Relaxed crystal structures

MgCdGe2P4 (I-4), relaxed in HSE06:
{"group": "I-4", "cell": {"a": 5.758, "c": 10.731}, "sites": [["Mg", "2a", 0, 0, 0], ["Cd", "2c", 0, 0.5, 0.25], ["Ge", "2b", 0, 0, 0.5], ["Ge", "2d", 0, 0.5, 0.75], ["P", "8g", 0.2175, 0.2531, 0.6232]]}

Sc2GeP (Cmcm), relaxed in HSE06:
{"group": "Cmcm", "cell": {"a": 3.904, "b": 20.742, "c": 3.744}, "sites": [["Sc", "4c", 0, 0.0661, 0.25], ["Sc", "4c", 0, 0.3126, 0.25], ["Ge", "4c", 0, 0.4556, 0.25], ["P", "4c", 0, 0.1879, 0.25]]}

Be2Ge2AsP3 (C2), relaxed in HSE06:
{"group": "C2", "cell": {"a": 11.722, "b": 5.227, "c": 5.231, "beta": 116.44}, "sites": [["Be", "4c", 0.1283, 0, 0.8698], ["Ge", "4c", 0.1265, 0.5131, 0.3817], ["As", "2a", 0, 0.2258, 0], ["P", "2b", 0, 0.7843, 0.5], ["P", "4c", 0.25, 0.2573, 0.7747]]}

Y2GeP (Cmcm), relaxed in HSE06:
{"group": "Cmcm", "cell": {"a": 4.155, "b": 22.205, "c": 3.954}, "sites": [["Y", "4c", 0, 0.0666, 0.25], ["Y", "4c", 0, 0.3125, 0.25], ["Ge", "4c", 0, 0.4587, 0.25], ["P", "4c", 0, 0.188, 0.25]]}

Hg2Ge2AsP3 (C2), relaxed in HSE06:
{"group": "C2", "cell": {"a": 12.428, "b": 5.765, "c": 5.796, "beta": 117.31}, "sites": [["Hg", "4c", 0.1297, 0, 0.8683], ["Ge", "4c", 0.1265, 0.4861, 0.3804], ["As", "2a", 0, 0.7165, 0], ["P", "2b", 0, 0.2709, 0.5], ["P", "4c", 0.2494, 0.2375, 0.2818]]}

BeCdGe2P4 (I-4), relaxed in HSE06:
{"group": "I-4", "cell": {"a": 5.441, "c": 10.732}, "sites": [["Be", "2a", 0, 0, 0], ["Cd", "2c", 0, 0.5, 0.25], ["Ge", "2b", 0, 0, 0.5], ["Ge", "2d", 0, 0.5, 0.75], ["P", "8g", 0.2242, 0.2542, 0.8857]]}
